Relaxed crystal structures

Zr3V5Co (Imma), relaxed in r2SCAN:
{"group": "Imma", "cell": {"a": 5.074, "b": 5.245, "c": 21.86}, "sites": [["Co", "4a", 0, 0, 0], ["V", "8h", 0, -0.0056, 0.3362], ["V", "4c", 0.25, 0.25, 0.25], ["V", "8i", 0.2522, 0.25, 0.5781], ["Zr", "4e", 0, 0.25, 0.1185], ["Zr", "4e", 0, 0.25, 0.4604], ["Zr", "4e", 0, 0.25, 0.7952]]}
